Relaxed surfaces of Ba2Ti6O13 (C2/m)

Miller indices refer to the conventional cell with roughly a = 15.0 Å, b = 4.0 Å, c = 9.1 Å, beta = 98.1°. A slab's termination, or an adsorbate's site, needn't be the most stable one. Unless it was free, the lattice is the bulk crystal's, which may come from another functional.

A (110) slab (12 Ba, 78 O and 36 Ti atoms), relaxed in r2SCAN+rVV10+U:
126
Lattice="11.1009 0 0 -1.9244 12.6033 0 0 0 26.8556" pbc="T T F"
Ba 0.187 3.279 8.118
Ba 4.775 9.581 8.118
O 2.836 2.111 8.259
O 7.425 8.412 8.259
O 5.61 0.687 8.563
O -0.902 6.989 8.563
Ti 4.69 2.683 8.657
O 4.307 4.609 8.674
O 1.604 5.695 8.748
Ti 9.278 8.984 8.657
O 8.896 10.911 8.674
O 6.192 11.996 8.748
O 9.213 1.665 8.793
O 2.7 7.967 8.793
O 6.618 2.988 9.017
O 0.106 9.289 9.017
Ti 7.369 1.336 9.093
Ti 0.856 7.637 9.093
Ti 3.488 6.127 9.2
Ti 8.077 12.429 9.2
O 0.574 0.859 9.5
O 5.163 7.161 9.5
Ti 2.312 1.428 9.876
O 7.794 5.973 9.878
Ti 6.901 7.73 9.876
O 1.282 12.275 9.878
O -0.683 4.641 10.185
Ti 9.543 6.247 10.22
O 3.905 10.942 10.185
Ti 3.03 12.548 10.22
O 1.589 3.228 10.349
O 6.178 9.53 10.349
O 4.271 1.979 10.472
O 8.86 8.28 10.472
Ti 1.355 5.01 10.613
Ti 5.943 11.311 10.613
O 7.026 0.753 10.832
O 0.513 7.055 10.832
O 3.17 5.886 11.028
O 7.758 12.187 11.028
Ba 5.932 4.612 11.182
Ba -0.581 10.914 11.182
Ba 10.439 2.347 11.762
Ba 3.927 8.648 11.762
O 2.107 1.138 11.944
O 6.695 7.44 11.944
O 4.861 0.046 12.272
O 9.449 6.348 12.272
Ti 3.912 1.975 12.462
Ti 8.5 8.277 12.462
O 0.977 5.073 12.573
O 5.565 11.375 12.573
O 3.655 3.794 12.772
O 8.243 10.096 12.772
Ti 6.782 0.81 12.866
O 5.95 2.39 12.933
Ti 0.27 7.112 12.866
O -0.562 8.692 12.933
Ti 2.899 5.495 13.075
Ti 7.487 11.796 13.075
O 8.549 1.076 13.229
O 2.037 7.378 13.229
O 0 0 13.428
O 4.588 6.302 13.428
O 7.14 5.225 13.626
O 0.627 11.527 13.626
Ti 1.69 0.807 13.781
Ti 6.278 7.109 13.781
O 9.739 3.911 13.923
O 3.226 10.213 13.923
Ti 8.907 5.491 13.99
Ti 2.394 11.793 13.99
O 0.933 2.508 14.084
O 5.522 8.809 14.084
O 3.611 1.228 14.283
O 8.2 7.53 14.283
Ti 0.677 4.327 14.394
Ti 5.265 10.628 14.394
O -0.273 6.256 14.584
O 4.315 12.557 14.584
O 2.482 5.163 14.911
O 7.07 11.465 14.911
Ba 5.25 3.955 15.094
Ba -1.263 10.257 15.094
Ba 9.757 1.69 15.674
Ba 3.244 7.992 15.674
O 1.418 0.416 15.828
O 6.006 6.718 15.828
O 8.663 5.549 16.024
O 2.151 11.85 16.024
Ti 3.233 1.292 16.243
Ti 7.822 7.594 16.243
O 0.317 4.323 16.384
O 4.905 10.625 16.384
O 2.999 3.073 16.507
O 7.587 9.375 16.507
Ti 6.146 0.055 16.636
Ti -0.366 6.357 16.636
O 5.271 1.661 16.671
O 9.859 7.963 16.671
O 7.895 0.328 16.978
Ti 2.276 4.874 16.98
O 1.382 6.63 16.978
Ti 6.864 11.175 16.98
O 4.014 5.442 17.355
O 8.602 11.744 17.355
Ti 1.1 0.174 17.656
Ti 5.688 6.476 17.656
O 9.071 3.314 17.838
Ti 8.321 4.966 17.763
O 2.558 9.616 17.838
Ti 1.808 11.268 17.763
O 2.984 0.607 18.107
O 6.476 4.636 18.063
O 7.572 6.909 18.107
O -0.036 10.938 18.063
O 0.281 1.693 18.181
Ti -0.102 3.619 18.199
O 4.869 7.994 18.181
Ti 4.486 9.921 18.199
O 10.079 5.614 18.293
O 3.566 11.916 18.293
O 1.752 4.191 18.596
O 6.34 10.493 18.596
Ba 4.401 3.022 18.738
Ba 8.989 9.324 18.738

A (20-3) slab (16 Ba, 104 O and 48 Ti atoms, net moment 4 μB), relaxed in r2SCAN+rVV10+U:
168
Lattice="7.895 0 0 1.9747 23.1294 0 0 0 27.0433" pbc="T T F"
O 3.956 1.216 7.937
O 3.981 12.017 7.91
O 7.861 12.015 7.91
O 7.891 1.211 7.959
O 1.97 3.251 8.392
O 5.928 3.261 8.418
O 3.941 15.588 8.432
O 7.899 15.593 8.377
Ba 1.977 13.837 8.475
Ba 5.918 13.856 8.536
Ti 3.953 2.815 8.597
Ti 7.897 2.812 8.606
O 3.932 4.903 8.765
O 7.91 4.907 8.807
O 5.922 6.992 8.824
O 1.971 17.687 8.794
O 5.922 17.667 8.797
O 1.97 6.942 8.893
O 4.049 9.221 9.002
O 7.793 9.221 9.004
Ti 1.984 5.087 9.061
Ti 5.922 5.109 9.06
Ti 3.947 17.19 9.148
Ti 7.886 17.196 9.071
Ti 1.974 8.765 9.195
Ti 5.922 8.74 9.302
O 7.839 19.311 9.311
Ti 3.955 11.144 9.386
Ti 7.888 11.147 9.387
O 4.005 19.295 9.41
Ti 1.971 19.596 9.368
Ti 5.92 19.571 9.497
Ba 2.002 0.184 9.571
Ba 5.907 0.171 9.589
O 1.974 10.817 9.615
O 5.919 21.37 9.7
O 5.921 10.893 9.769
O 1.986 21.443 9.779
O 3.931 2.286 10.326
O 7.924 2.282 10.345
O 3.913 13.02 10.293
O 7.934 13.014 10.298
O 5.897 5.005 10.829
O 1.993 4.95 10.868
O 3.946 17.046 10.935
O 7.88 17.083 10.88
O 5.923 8.506 11.087
O 1.973 8.599 11.201
O 1.979 19.283 11.359
O 5.911 19.279 11.376
Ti 7.915 19.022 11.516
Ba 3.933 6.774 11.604
Ba 7.911 6.751 11.556
O 3.867 10.736 11.607
O 7.974 10.73 11.614
Ti 3.925 19.048 11.704
O 7.9 21.013 11.739
O 3.946 21.145 11.78
Ti 1.995 21.349 11.794
O 4.023 0.018 11.946
Ti 1.974 10.297 11.926
Ti 5.918 10.385 11.894
Ti 5.924 21.339 11.938
O 7.821 0.046 11.985
Ti 3.946 12.774 12.07
Ti 7.889 12.766 12.081
Ti 3.955 2.012 12.198
Ti 7.926 2.006 12.192
O 1.949 2.014 12.298
O 5.971 2.167 12.286
O 5.919 12.438 12.31
O 1.978 12.407 12.385
Ti 1.978 4.051 12.58
Ti 5.912 4.127 12.64
Ba 1.973 16.281 12.744
O 7.904 3.943 12.807
O 3.936 4.002 12.832
O 3.936 14.457 12.799
O 7.892 14.453 12.806
Ba 5.903 16.275 12.766
O 1.96 6.106 13.338
O 5.944 6.053 13.315
O 7.894 18.23 13.297
O 3.948 18.271 13.363
O 1.988 10.072 13.705
O 5.9 10.125 13.729
O 1.975 21.037 13.68
O 5.924 21.078 13.746
O 3.952 1.725 14.238
O 7.907 1.722 14.244
O 3.939 12.235 14.236
O 7.907 12.176 14.212
Ba 3.95 23.027 14.299
Ba 7.915 23.033 14.277
Ti 5.931 12.051 14.403
Ti 1.971 12.127 14.463
O 5.924 3.741 14.733
O 1.97 3.771 14.659
O 1.999 14.164 14.745
O 5.872 14.012 14.758
Ti 7.888 14.167 14.845
Ti 3.917 14.173 14.851
Ti 3.954 3.412 14.962
Ti 7.897 3.404 14.973
Ti 5.926 5.794 15.149
Ti 1.974 5.881 15.118
O 4.023 16.133 15.058
O 7.82 16.161 15.097
Ti 7.894 17.969 15.105
Ti 3.928 17.959 15.249
O 1.977 18.163 15.263
O 5.918 18.295 15.304
Ti 1.998 20.26 15.339
O 3.869 5.448 15.429
O 7.976 5.442 15.436
Ba 7.91 9.404 15.439
Ba 3.933 9.427 15.488
Ti 5.903 20.286 15.528
O 3.944 20.024 15.685
O 7.907 20.028 15.668
O 1.976 7.58 15.842
O 5.92 7.672 15.956
O 1.977 22.261 16.108
O 1.955 11.228 16.175
O 5.946 11.173 16.215
O 5.938 22.224 16.163
O 3.909 3.164 16.745
O 3.919 13.896 16.698
O 7.912 13.892 16.717
O 7.931 3.158 16.75
O 5.922 5.285 17.274
O 3.937 17.864 17.264
O 7.899 17.937 17.343
O 1.975 5.361 17.428
Ba 1.946 15.994 17.472
Ba 5.936 16.008 17.455
Ti 7.898 19.737 17.546
O 1.918 20.013 17.633
Ti 3.955 5.032 17.656
Ti 7.888 5.034 17.658
Ti 5.922 7.438 17.741
Ti 3.952 19.711 17.675
O 5.979 19.997 17.733
Ti 1.974 7.413 17.848
Ti 1.976 22.118 17.895
O 4.05 6.957 18.04
O 7.795 6.957 18.042
Ti 1.965 11.092 17.982
Ti 5.921 11.069 17.984
Ti 5.932 22.111 17.972
O 1.978 9.236 18.15
O 5.921 9.186 18.219
O 3.933 11.271 18.237
O 3.952 21.62 18.25
O 7.896 21.64 18.246
O 7.912 11.275 18.278
Ti 3.946 13.366 18.437
Ti 7.89 13.363 18.446
Ba 5.926 2.322 18.508
O 7.902 0.591 18.612
Ba 1.971 2.341 18.569
O 5.915 12.917 18.626
O 3.944 0.585 18.666
O 1.978 12.928 18.651
O 3.983 4.163 19.134
O 7.862 4.161 19.134
O 3.952 14.968 19.084
O 7.887 14.963 19.106

A (201) slab (16 Ba, 104 O and 48 Ti atoms, net moment 4 μB), relaxed in r2SCAN+rVV10+U:
168
Lattice="12.7494 0 0 -2.4446 15.5995 0 0 0 26.5385" pbc="T T F"
O 11.765 3.85 8.002
O 9.94 15.494 8.01
O 6.156 14.952 8.531
Ba 10.282 1.609 8.588
O 7.995 3.243 8.554
O 7.406 7.091 8.598
O 6.795 11.089 8.627
Ba 9.58 5.371 8.743
O 6.131 0.963 8.767
O 5.521 4.85 8.778
O 4.962 8.762 8.803
O 4.308 12.662 8.779
Ba 8.322 13.405 8.763
O 2.437 0.397 8.964
O 1.813 4.267 9.005
O 1.267 8.153 8.998
O 0.616 12.093 9.011
Ti 6.357 2.985 9.106
Ti 5.745 6.846 9.132
Ba 8.67 9.316 9.101
Ti 5.13 10.809 9.129
Ti 4.52 14.714 9.091
Ti 0.662 0.105 9.381
Ti 4.2 0.659 9.397
O 4.262 2.66 9.398
Ti 0.021 4.001 9.396
Ti 3.578 4.544 9.406
O 3.66 6.557 9.423
Ti 3.019 8.46 9.416
O 3.044 10.465 9.39
Ti 2.393 12.367 9.408
O 2.424 14.368 9.382
Ti -0.421 7.874 9.745
Ti -1.041 11.714 9.731
O -1.038 9.776 9.783
O 0.211 2.012 9.898
O -0.405 5.876 9.881
O -1.588 13.793 9.926
O 9.536 11.505 10.208
O 10.511 3.605 10.347
O 10.06 7.487 10.272
O 8.598 15.389 10.336
O 6.373 2.997 10.925
O 5.785 6.876 10.936
O 5.146 10.798 10.934
O 4.535 14.706 10.909
O 4.677 0.738 11.352
Ti 4.384 2.685 11.426
O 4.062 4.622 11.362
O 3.46 8.523 11.371
Ti 3.129 10.476 11.426
O 2.829 12.439 11.36
Ti 2.538 14.393 11.412
Ti 3.758 6.567 11.455
O 0.691 0.134 11.667
O 0.111 3.934 11.684
Ti 0.711 2.125 11.768
O 2.533 2.381 11.787
Ti 0.106 5.962 11.828
O -0.522 7.885 11.787
Ti -0.533 9.908 11.818
O 1.325 10.193 11.839
O -1.082 11.911 11.75
Ti -1.138 13.878 11.774
O 0.69 14.139 11.802
O 1.962 6.275 11.909
Ti 9.493 11.53 12.038
Ti 10.72 3.635 12.084
Ti 10.14 7.545 12.065
Ti 8.844 15.404 12.064
O 10.2 9.608 12.299
O 9.573 13.524 12.303
O 11.431 1.782 12.351
O 10.827 5.651 12.401
O 7.804 11.25 12.546
Ba 7.381 1.148 12.638
O 8.437 7.312 12.628
Ba 5.534 12.871 12.632
O 9.037 3.348 12.746
Ba 6.81 5.051 12.669
Ba 6.158 8.952 12.683
O 7.167 15.13 12.757
O 4.92 2.764 13.275
O 4.342 6.664 13.27
O 3.676 10.575 13.268
O 3.098 14.476 13.264
O 0.851 2.11 13.781
O -1.019 13.891 13.792
Ba 3.082 0.492 13.901
Ba 2.484 4.368 13.907
Ba 1.861 8.287 13.856
O -0.419 9.927 13.911
Ba 1.208 12.189 13.869
O 0.214 5.989 13.993
O 9.941 11.588 14.138
O 11.195 3.715 14.235
O 10.568 7.632 14.24
O 9.337 15.458 14.188
Ti 11.923 1.836 14.474
Ti 11.274 5.71 14.5
Ti 10.627 9.695 14.473
Ti 10.048 13.605 14.455
O 6.056 10.965 14.629
O 7.328 3.1 14.737
O 6.693 7.047 14.699
Ti 8.551 7.332 14.721
Ti 7.912 11.277 14.711
Ti 9.157 3.362 14.764
O 9.101 5.329 14.788
O 8.54 9.355 14.751
O 5.485 14.859 14.752
Ti 7.307 15.115 14.77
O 9.772 1.507 14.871
O 7.907 13.306 14.854
Ti 5.48 2.847 15.127
Ti 4.889 6.763 15.113
Ti 4.26 10.673 15.084
Ti 3.634 14.554 15.113
O 5.785 0.902 15.187
O 5.189 4.8 15.179
O 4.558 8.717 15.168
O 3.956 12.618 15.176
O 3.483 2.534 15.63
O 2.872 6.441 15.605
O 2.233 10.364 15.603
O 1.645 14.242 15.613
O 12.17 1.851 16.202
O 10.257 13.635 16.191
O 11.231 5.735 16.331
O 10.707 9.753 16.267
O 9.606 3.447 16.612
O 7.807 15.227 16.64
O 8.423 11.364 16.657
Ti 9.059 5.526 16.808
O 9.056 7.463 16.756
Ti 8.439 9.366 16.793
Ti 6.263 0.982 17.141
Ti 5.625 4.873 17.131
O 4.974 6.774 17.149
Ti 4.999 8.78 17.123
O 4.358 10.683 17.115
Ti 4.44 12.696 17.133
Ti 7.997 13.239 17.142
O 3.756 14.579 17.141
Ti 9.8 1.535 17.158
O 5.594 2.871 17.157
Ti 3.498 2.525 17.447
Ti 2.888 6.43 17.41
Ba -0.652 7.923 17.438
Ti 2.273 10.394 17.406
Ti 1.661 14.255 17.433
O 7.402 5.147 17.527
O 6.751 9.086 17.541
O 6.205 12.973 17.534
O 8.026 1.243 17.574
O 3.056 8.477 17.736
O 4.332 0.677 17.771
Ba -0.304 3.834 17.776
O 3.71 4.578 17.76
Ba -1.562 11.869 17.796
O 2.497 12.39 17.76
O 1.223 6.151 17.911
O 0.612 10.149 17.941
Ba 0.18 0.031 17.951
O 1.862 2.288 18.008
O 0.023 13.997 17.985
O 10.828 1.745 18.529
O 9.003 13.389 18.537

A (201) slab (8 Ba, 52 O and 24 Ti atoms), relaxed in r2SCAN+rVV10+U with the first 36 atoms held:
84
Lattice="7.895 0 0 1.9739 12.5957 0 0 0 25.8969" pbc="T T F"
O 3.948 8.001 11.126
O 7.895 8.001 11.126
Ti 1.974 8.358 11.158
Ti 5.921 8.358 11.158
O 1.974 10.214 11.218
O 5.921 10.214 11.218
Ti 3.947 5.843 11.452
Ti 7.895 5.843 11.452
O 1.974 6.276 11.716
O 5.921 6.276 11.716
Ba 1.974 2.177 11.98
Ba 5.921 2.177 11.98
O 3.947 4.137 11.986
O 7.895 4.137 11.986
O 0 0 12.628
O 3.947 0 12.628
O 1.974 8.459 13.269
O 5.922 8.459 13.269
Ba 3.948 10.419 13.275
Ba 7.895 10.419 13.275
O 3.948 6.32 13.539
O 7.895 6.32 13.539
Ti 1.974 6.753 13.803
Ti 5.921 6.753 13.803
O 3.948 2.382 14.037
O 7.895 2.382 14.037
Ti 3.948 4.238 14.097
Ti 7.895 4.238 14.097
O 1.974 4.595 14.129
O 5.921 4.595 14.129
Ti 3.948 0.547 14.461
Ti 7.895 0.547 14.461
O 1.974 0.501 14.554
O 5.921 0.501 14.554
O 1.974 11.138 15.001
O 5.921 11.138 15.001
O 3.954 3.154 7.953
O 7.901 3.153 7.952
O 1.978 0.973 8.139
O 5.926 0.973 8.138
Ba 1.982 4.889 8.283
Ba 5.93 4.889 8.283
O 3.956 9.814 8.352
O 7.904 9.814 8.352
Ti 3.951 1.463 8.485
Ti 7.898 1.463 8.485
Ti 3.952 11.591 8.761
Ti 7.899 11.591 8.76
O 1.978 11.966 8.761
O 5.926 11.966 8.761
Ti 3.972 8.1 9.095
Ti 7.919 8.1 9.095
O 1.992 7.818 9.164
O 5.939 7.818 9.165
O 3.957 5.77 9.646
O 7.904 5.77 9.647
O 3.949 1.508 10.283
O 7.896 1.508 10.283
O 3.949 12.074 10.711
O 7.896 12.073 10.711
Ti 1.975 12.031 10.8
Ti 5.923 12.031 10.8
O 1.974 6.797 15.585
O 5.922 6.797 15.585
O 3.948 4.726 15.908
O 7.895 4.726 15.908
O 3.948 0.706 16.497
O 7.895 0.707 16.496
Ti 1.974 1.051 16.475
Ti 5.922 1.051 16.475
Ti 1.974 4.704 16.461
Ti 5.921 4.704 16.461
O 1.974 2.858 16.758
O 5.921 2.859 16.758
Ti 1.974 11.154 16.818
Ti 5.922 11.154 16.818
O 3.948 11.702 17.144
O 7.896 11.702 17.144
Ba 3.948 7.543 17.249
Ba 7.895 7.544 17.249
O 1.974 9.488 17.337
O 5.921 9.488 17.337
O 1.974 5.615 17.901
O 5.922 5.615 17.901

A (310) slab (16 Ba, 104 O and 48 Ti atoms), relaxed in r2SCAN+rVV10+U with the first 70 atoms held:
168
Lattice="9.5878 0 0 2.0506 18.0083 0 0 0 28.9639" pbc="T T F"
Ti 5.012 7.082 12.186
Ti 6.037 16.086 12.186
O 4.598 2.307 12.287
O 5.623 11.311 12.287
Ba 8.555 7.087 12.458
Ti 2.354 8.203 12.509
Ba 9.58 16.091 12.458
Ti 3.379 17.207 12.509
O 1.925 3.518 12.592
O 2.951 12.522 12.592
Ti 5.607 4.136 12.919
O 6.071 8.431 12.899
Ti 6.632 13.14 12.919
O 7.096 17.435 12.899
O 2.105 0.851 12.972
Ti 2.569 5.146 12.953
O 3.13 9.855 12.972
Ti 3.594 14.15 12.953
O 6.25 5.764 13.28
O 7.275 14.768 13.28
Ti 5.821 1.078 13.363
Ba 9.209 2.195 13.413
Ti 6.847 10.083 13.363
Ba 10.234 11.199 13.413
O 3.578 6.975 13.584
O 4.603 15.979 13.584
Ti 3.163 2.199 13.686
Ti 4.189 11.204 13.686
O 6.626 2.934 13.831
O 7.651 11.938 13.831
O 1.162 8.247 14.085
O 2.187 17.251 14.085
O 4 4.125 14.173
O 5.026 13.129 14.173
O 7.15 0.277 14.482
O 8.175 9.282 14.482
O 1.737 5.434 14.791
O 2.762 14.438 14.791
O 4.575 1.313 14.879
O 5.601 10.317 14.879
O 8.699 6.625 15.133
O 9.725 15.629 15.133
Ti 2.574 7.36 15.278
Ti 3.6 16.364 15.278
O 2.16 2.584 15.38
O 3.185 11.588 15.38
Ba 6.117 7.365 15.551
Ti 9.504 8.481 15.601
Ba 7.142 16.369 15.551
Ti 10.53 17.485 15.601
O 9.075 3.795 15.684
O 10.101 12.799 15.684
Ti 3.169 4.413 16.011
Ti 9.719 5.423 16.045
O 3.633 8.708 15.992
Ti 4.194 13.417 16.011
Ti 10.744 14.428 16.045
O 4.658 17.712 15.992
O 9.255 1.128 16.065
O 10.28 10.132 16.065
O 3.812 6.041 16.372
O 4.838 15.046 16.372
Ti 3.383 1.356 16.455
Ba 6.771 2.472 16.506
Ti 4.409 10.36 16.455
Ba 7.796 11.476 16.506
O 1.14 7.252 16.676
O 2.165 16.257 16.676
Ti 0.726 2.477 16.778
Ti 1.751 11.481 16.778
O 6.137 7.58 8.074
O 7.163 16.584 8.074
O 3.227 8.767 8.501
O 4.253 17.771 8.501
O 6.535 4.879 8.737
O 7.56 13.883 8.737
O 3.938 6.092 9.023
O 4.964 15.096 9.023
Ti 7.289 6.728 9.125
Ti 8.314 15.733 9.125
O 6.895 2.105 9.233
Ti 4.605 7.989 9.183
O 7.921 11.109 9.233
Ti 5.631 16.993 9.183
Ba 1.475 6.836 9.443
Ba 2.5 15.84 9.444
O 8.637 8.075 9.497
O 9.662 17.08 9.497
O 4.294 3.243 9.688
O 5.319 12.248 9.688
Ti 7.807 3.794 9.834
O 8.78 5.363 9.753
Ti 8.832 12.798 9.834
O 9.805 14.367 9.753
Ti 4.976 4.908 9.855
Ti 6.002 13.912 9.855
O 4.474 0.535 9.979
O 5.499 9.539 9.979
Ti 8.077 0.777 10.227
Ti 9.102 9.781 10.227
Ba 2.076 1.814 10.3
Ba 3.101 10.818 10.3
O 9.102 2.531 10.351
O 10.127 11.535 10.351
Ti 5.472 1.904 10.46
Ti 6.497 10.909 10.46
O 6.168 6.722 10.557
O 7.194 15.726 10.557
O 3.619 7.913 11.01
O 4.645 16.917 11.01
O 6.527 3.887 11.176
O 7.552 12.891 11.176
O 1.027 8.949 11.324
O 2.053 17.953 11.324
O 6.898 1.022 11.721
O 4.197 5.17 11.726
O 7.923 10.026 11.721
O 5.222 14.174 11.726
O 1.518 6.319 12.042
O 2.543 15.324 12.042
O 4.245 3.244 16.904
O 5.27 12.248 16.904
O 8.394 8.553 17.22
O 9.419 17.557 17.22
O 1.559 4.36 17.252
O 2.584 13.364 17.252
O 4.678 0.608 17.655
O 5.703 9.612 17.655
O 8.872 5.716 17.827
O 9.897 14.72 17.827
O 2.162 1.574 17.957
O 3.188 10.579 17.957
O 6.21 6.907 18.234
O 7.235 15.911 18.234
O 9.035 2.825 18.375
O 10.06 11.829 18.375
Ti 9.803 7.649 18.488
Ba 3.63 7.656 18.5
Ba 4.655 16.66 18.5
Ti 10.828 16.653 18.488
Ti 7.166 8.873 18.71
Ti 8.191 17.877 18.71
Ti 0.735 4.703 19.143
Ti 7.444 5.886 19.104
Ti 1.76 13.707 19.143
Ti 8.47 14.891 19.104
O 1.364 8.919 19.186
O 2.389 17.923 19.186
O 6.542 1.658 19.346
O 7.567 10.662 19.346
Ba 4.184 2.949 19.423
O 1.517 6.26 19.368
Ba 5.21 11.953 19.423
O 2.542 15.264 19.368
Ti 0.648 1.726 19.548
O 6.385 4.378 19.506
Ti 1.673 10.73 19.548
O 7.41 13.382 19.506
O 8.167 7.54 19.753
O 9.193 16.545 19.753
Ti 7.846 2.976 19.87
Ti 8.871 11.98 19.87
O 1.677 3.355 19.978
O 2.702 12.359 19.978
O 8.766 4.74 20.187
O 9.792 13.744 20.187
O 8.881 2.066 20.961
O 9.906 11.071 20.961

A (110) slab (12 Ba, 78 O and 36 Ti atoms, net moment 2 μB), relaxed in r2SCAN+rVV10+U:
126
Lattice="11.1009 0 0 -1.9244 12.6033 0 0 0 27.2489" pbc="T T F"
O 0.751 11.868 8.005
O 0.106 0.144 8.214
O 7.195 5.401 8.177
O 5.491 8.767 8.242
O 1.19 2.726 8.328
O 9.844 4.034 8.37
Ti 1.664 0.868 8.469
Ti 6.595 7.305 8.479
O 3.192 10.329 8.468
Ti 8.953 5.562 8.75
O 8.46 7.592 8.764
Ti 5.164 10.617 8.814
Ti 2.415 11.935 8.793
O 3.745 1.367 8.998
Ti 0.681 4.372 8.951
O 6.176 0.005 9.133
O -0.248 6.216 9.149
O 2.382 5.16 9.309
O 6.908 11.264 9.307
Ba -1.522 10.367 9.367
Ba 5.193 3.975 9.608
Ba 9.709 1.568 9.805
Ba 3.259 7.994 9.966
O 1.588 0.64 10.333
O 5.986 6.758 10.251
O 8.739 5.576 10.621
O 2.206 11.894 10.644
Ti 3.385 1.337 10.825
O 0.334 4.172 10.752
Ti 7.873 7.575 10.776
O 4.867 10.637 10.811
Ti 6.16 0.048 11.038
O 3.049 3.086 11.127
Ti -0.413 6.411 11.06
O 7.578 9.352 11.094
O -1.21 7.975 11.245
Ti 6.818 11.087 11.216
O 5.279 1.645 11.309
Ti 2.253 4.826 11.266
O 7.903 0.36 11.412
O 1.363 6.624 11.451
O 8.51 11.882 11.554
O 3.922 5.576 11.671
O 6.435 4.498 11.927
O -0.079 10.838 11.905
Ti 0.961 0.066 12.195
O 9.003 3.193 12.22
Ti 5.58 6.404 12.171
O 2.493 9.493 12.188
O 4.783 8.097 12.32
O 0.17 1.764 12.369
Ti 8.174 4.753 12.417
Ti 1.658 11.06 12.401
O 2.921 0.559 12.595
O 7.501 6.812 12.61
Ti -0.062 3.571 12.657
Ti 4.532 9.911 12.67
O 10.161 5.528 12.846
O 3.648 11.835 12.876
O 1.769 4.434 13.169
O 6.388 10.771 13.162
Ba 9.162 9.501 13.418
Ba 4.566 3.224 13.467
Ba 9.011 0.926 13.831
Ba 2.506 7.203 13.782
O 5.302 5.993 14.08
O -1.241 12.26 14.087
O 8.012 4.899 14.403
O 1.499 11.196 14.373
Ti 2.54 0.516 14.579
O -0.43 3.615 14.638
Ti 7.133 6.856 14.591
O 4.15 9.868 14.654
Ti 9.999 5.675 14.832
Ti 3.49 11.971 14.848
O 2.289 2.33 14.929
O 6.901 8.664 14.88
O 9.17 7.234 15.029
O 4.578 0.934 15.061
Ti 1.491 4.023 15.078
Ti 6.111 10.361 15.054
O 0.637 5.929 15.322
O 5.226 12.192 15.344
O 3.149 4.852 15.578
O 7.738 11.148 15.695
O 5.709 3.803 15.797
O -0.832 10.067 15.837
O 1.792 8.782 15.94
O 8.282 2.453 16.004
Ti 4.818 5.602 15.983
Ti -1.671 11.944 16.033
O 4.022 7.341 16.122
O 10.594 1.075 16.154
Ti 7.484 4.016 16.189
Ti 0.911 10.38 16.211
Ti 3.686 9.09 16.424
O 0.28 12.394 16.438
Ti 10.3 2.853 16.473
O 6.737 6.255 16.497
O 9.433 4.851 16.627
O 2.941 11.136 16.604
O 5.483 9.788 16.916
O 1.086 3.669 16.998
Ba 3.813 2.433 17.282
Ba 8.464 8.859 17.443
Ba 1.878 6.452 17.641
Ba 8.594 0.06 17.882
O 4.689 5.267 17.94
O -1.761 11.767 17.942
O 7.32 4.211 18.1
O 0.896 10.422 18.116
Ti 6.39 6.056 18.298
O 3.327 9.06 18.251
Ti -0.017 12.414 18.435
O 9.712 2.835 18.485
Ti 9.219 4.865 18.499
Ti 2.733 11.096 18.456
O 3.88 0.098 18.781
Ti 0.477 3.123 18.77
Ti 5.408 9.56 18.78
O 8.329 6.393 18.879
O 5.882 7.702 18.921
O 1.58 1.66 19.007
O 6.965 10.283 19.035
O -0.123 5.027 19.072
O 4.396 11.163 19.244

A (11-1) slab (8 Ba, 52 O and 24 Ti atoms), relaxed in r2SCAN+rVV10+U:
84
Lattice="7.7952 0 0 -2.2604 9.6227 0 0 0 31.82" pbc="T T F"
O 1.322 7.859 8.255
O 1.368 5.229 8.754
Ti 2.535 6.805 8.809
O 4.2 7.762 8.85
Ba -0.702 7.02 9.596
O 0.724 2.621 9.785
Ti 2.033 3.905 9.838
O 3.723 5.074 9.836
O 7.722 0.03 10.534
O 3.181 2.431 10.505
O 2.429 7.225 10.647
Ti 4.159 8.433 10.588
Ti 1.662 1.107 10.661
O 0.284 9.087 11.141
Ba 6.235 2.377 11.355
O 4.99 7.049 11.491
O 1.862 4.532 11.609
Ti 3.669 5.662 11.578
O 3.229 9.315 12.097
Ti 1.536 8.157 12.172
O 0.05 6.643 12.341
O 1.202 1.722 12.447
O 4.452 4.308 12.435
Ti 2.915 2.843 12.502
Ti 0.842 5.297 13.203
O 2.59 6.503 13.175
O 4.208 1.784 13.257
O -0.372 3.924 13.272
Ba -1.624 8.571 13.377
Ti 5.169 0.372 14.028
O 6.795 1.347 14.067
O 2.105 3.758 14.102
O 1.348 8.66 14.121
Ti 0.644 2.378 14.19
O 3.889 8.41 14.841
Ba 5.282 3.826 14.962
Ti 2.628 7.097 15.049
O 1.581 0.983 15.059
O 0.835 5.895 15.111
O 4.663 0.984 15.843
O 3.418 5.71 15.847
Ti 0.652 9.539 15.79
O 0.133 3.169 15.977
Ti 1.884 4.237 16.03
O -0.883 8.066 15.973
O 1.701 7.881 16.709
O 3.216 3.17 16.761
Ti -0.092 6.679 16.771
Ba 7.309 0.327 16.858
O 6.442 5.366 16.979
Ti 4.152 1.775 17.63
O 2.692 0.395 17.718
O 1.188 5.116 17.699
O 5.796 2.806 17.753
Ti -0.373 3.781 17.791
Ba 4.16 5.204 18.443
O 5.168 0.229 18.548
O 0.588 2.369 18.563
O -0.054 7.273 18.645
Ti 1.694 8.479 18.617
Ti 1.881 1.311 19.318
O 3.595 2.432 19.373
O -1.916 9.468 19.385
O 2.485 7.133 19.479
Ti 1 5.619 19.648
O -0.693 4.461 19.723
Ti -1.133 8.114 20.242
O 0.674 9.243 20.211
O 5.341 6.727 20.329
Ba 6.356 1.776 20.465
O 2.252 4.689 20.679
Ti 3.134 3.046 21.159
Ti 6.172 5.343 21.232
O 0.107 6.551 21.173
O 1.616 1.723 21.314
O 4.869 4.123 21.286
Ti 2.763 0.249 21.982
O 4.073 1.532 22.035
O -1.187 8.702 21.984
Ba 3.238 6.756 22.224
O 6.131 6.014 22.97
Ti 0.001 6.971 23.011
O 1.168 8.547 23.066
O 1.214 5.917 23.565
